Relaxed structures: R-3m Bi3Se4(0001) on I4/mmm PbF4(001)

6 cells of Bi3Se4(0001) on 5 of PbF4(001), with [1-210] along [100]; the film is strained by −1.1% and −4.8% in the plane and +4.8% along its normal. The learned potential PET-MAD placed the film on the substrate, for up to three pairs of terminations. DFT then relaxed up to 6 Å on each side of the interface, with the rest of the substrate held and the rest of the film rigid, and the same atoms of each slab alone.

The interface (18 Bi, 100 F, 25 Pb and 24 Se atoms), relaxed in r2SCAN+rVV10:
167
Lattice="4.2807 0 0 0 21.4033 0 0 0 46.08" pbc="T T F"
F 4.27 0.003 7.117
F 4.27 4.284 7.117
F 4.27 8.565 7.117
F 4.27 12.845 7.117
F 4.27 17.126 7.117
F 4.274 2.141 9.031
F 2.136 4.276 9.031
F 4.274 6.421 9.031
F 2.136 8.557 9.031
F 4.274 10.702 9.031
F 2.136 12.838 9.031
F 4.274 14.983 9.031
F 2.136 17.118 9.031
F 4.274 19.264 9.031
F 2.136 21.399 9.031
Pb 4.277 0.001 9.073
Pb 4.277 4.282 9.073
Pb 4.277 8.563 9.073
Pb 4.277 12.843 9.073
Pb 4.277 17.124 9.073
F 0.001 0.005 11.043
F 0.001 4.285 11.043
F 0.001 8.566 11.043
F 0.001 12.847 11.043
F 0.001 17.127 11.043
F 2.142 2.143 11.094
F 2.142 6.423 11.094
F 2.142 10.704 11.094
F 2.142 14.985 11.094
F 2.142 19.265 11.094
F 2.14 0 13.067
F 0 2.14 13.067
Pb 2.14 2.14 13.067
F 2.14 4.281 13.067
F 0 6.421 13.067
Pb 2.14 6.421 13.067
F 2.14 8.561 13.067
F 0 10.702 13.067
Pb 2.14 10.702 13.067
F 2.14 12.842 13.067
F 0 14.982 13.067
Pb 2.14 14.982 13.067
F 2.14 17.123 13.067
F 0 19.263 13.067
Pb 2.14 19.263 13.067
F 0 0 14.931
F 0 4.281 14.931
F 0 8.561 14.931
F 0 12.842 14.931
F 0 17.123 14.931
F 2.14 2.14 15.048
F 2.14 6.421 15.048
F 2.14 10.702 15.048
F 2.14 14.982 15.048
F 2.14 19.263 15.048
Pb 0 0 16.913
F 2.14 0 16.913
F 0 2.14 16.913
Pb 0 4.281 16.913
F 2.14 4.281 16.913
F 0 6.421 16.913
Pb 0 8.561 16.913
F 2.14 8.561 16.913
F 0 10.702 16.913
Pb 0 12.842 16.913
F 2.14 12.842 16.913
F 0 14.982 16.913
Pb 0 17.123 16.913
F 2.14 17.123 16.913
F 0 19.263 16.913
F 2.14 2.14 18.777
F 2.14 6.421 18.777
F 2.14 10.702 18.777
F 2.14 14.982 18.777
F 2.14 19.263 18.777
F 0 0 18.894
F 0 4.281 18.894
F 0 8.561 18.894
F 0 12.842 18.894
F 0 17.123 18.894
F 2.14 0 20.758
F 0 2.14 20.758
Pb 2.14 2.14 20.758
F 2.14 4.281 20.758
F 0 6.421 20.758
Pb 2.14 6.421 20.758
F 2.14 8.561 20.758
F 0 10.702 20.758
Pb 2.14 10.702 20.758
F 2.14 12.842 20.758
F 0 14.982 20.758
Pb 2.14 14.982 20.758
F 2.14 17.123 20.758
F 0 19.263 20.758
Pb 2.14 19.263 20.758
F 0.044 13.023 22.584
F 4.138 17.043 22.608
F 4.202 21.287 22.552
F 0.218 4.361 22.665
F 2.46 11.05 22.723
F 2.199 2.153 22.77
F 2.235 6.415 22.761
F 0.734 9.167 22.819
F 2.221 14.883 22.799
F 2.183 19.007 22.792
Pb 3.361 9.197 24.196
Pb 3.401 13.436 24.361
Pb 3.431 17.651 24.403
Pb 3.645 0.568 24.474
Pb 0.555 4.891 24.57
F 0.292 6.887 24.588
F 1.347 17.487 24.911
F 3.729 19.61 24.897
F 2.664 4.859 24.976
F 1.285 13.515 24.993
F 3.519 15.582 24.987
F 3.426 11.43 25.108
F 1.437 0.261 25.259
F 0.447 3.003 25.294
F 0.784 9.294 25.852
F 3.374 17.601 26.74
F 0.781 5.432 26.757
F 3.426 13.468 26.912
F 3.264 20.89 27.142
Se 3.093 7.994 27.172
Se 1.164 11.358 27.522
Se 0.999 15.473 27.888
Se 0.88 1.511 28.16
Bi 0.976 6.796 28.47
Se 3.032 4.442 28.628
Se 1.016 19.192 28.639
Bi 2.427 13.472 28.736
Bi 2.863 17.297 28.769
Bi 3.166 10.041 28.909
Bi 2.834 21.253 29.084
F 1.113 8.802 29.683
Bi 0.911 3.395 30.018
Se 2.998 2.313 32.136
Se 0.859 5.972 32.147
Se 0.869 13.076 32.115
Se 2.99 16.644 32.145
Se 3.009 9.514 32.193
Se 0.86 20.262 32.167
Bi 0.861 1.21 33.715
Bi 3.002 4.778 33.715
Bi 0.861 8.345 33.715
Bi 3.002 11.912 33.715
Bi 0.861 15.479 33.715
Bi 3.002 19.047 33.715
Se 3.002 0.069 35.431
Se 0.862 3.636 35.431
Se 3.002 7.203 35.431
Se 0.862 10.771 35.431
Se 3.002 14.338 35.431
Se 0.862 17.905 35.431
Bi 3.009 2.498 37.489
Bi 0.868 6.065 37.489
Bi 3.009 9.632 37.489
Bi 0.868 13.2 37.489
Bi 3.009 16.767 37.489
Bi 0.868 20.334 37.489
Se 0.867 1.334 38.97
Se 3.007 4.902 38.97
Se 0.867 8.469 38.97
Se 3.007 12.036 38.97
Se 0.867 15.603 38.97
Se 3.007 19.17 38.97

The strained slab of R-3m Bi3Se4(0001) alone (18 Bi and 24 Se atoms), relaxed in r2SCAN+rVV10:
42
Lattice="4.2807 0 0 0 21.4033 0 0 0 25.6" pbc="T T F"
Se 0.77 19.756 6.759
Bi 2.91 18.908 8.254
Se 0.773 1.418 8.47
Se 2.914 5.051 8.526
Se 0.773 8.727 8.516
Se 2.914 12.369 8.506
Se 0.774 15.993 8.513
Bi 2.912 0.198 9.906
Bi 0.774 3.775 9.926
Bi 2.914 7.476 9.939
Bi 0.773 11.157 9.912
Bi 2.914 14.89 9.853
Se 2.914 2.856 12.047
Se 0.773 6.405 11.986
Se 2.914 9.964 11.975
Se 0.775 13.521 12.026
Se 0.774 20.657 12.042
Se 2.914 17.106 12.108
Bi 0.774 1.642 13.674
Bi 2.914 5.209 13.674
Bi 0.774 8.776 13.674
Bi 2.914 12.343 13.674
Bi 0.774 15.911 13.674
Bi 2.914 19.478 13.674
Se 2.914 0.5 15.39
Se 0.774 4.067 15.39
Se 2.914 7.634 15.39
Se 0.774 11.202 15.39
Se 2.914 14.769 15.39
Se 0.774 18.336 15.39
Bi 2.921 2.929 17.448
Bi 0.781 6.496 17.448
Bi 2.921 10.063 17.448
Bi 0.781 13.631 17.448
Bi 2.921 17.198 17.448
Bi 0.781 20.765 17.448
Se 0.779 1.765 18.929
Se 2.92 5.333 18.929
Se 0.779 8.9 18.929
Se 2.92 12.467 18.929
Se 0.779 16.034 18.929
Se 2.92 19.602 18.929
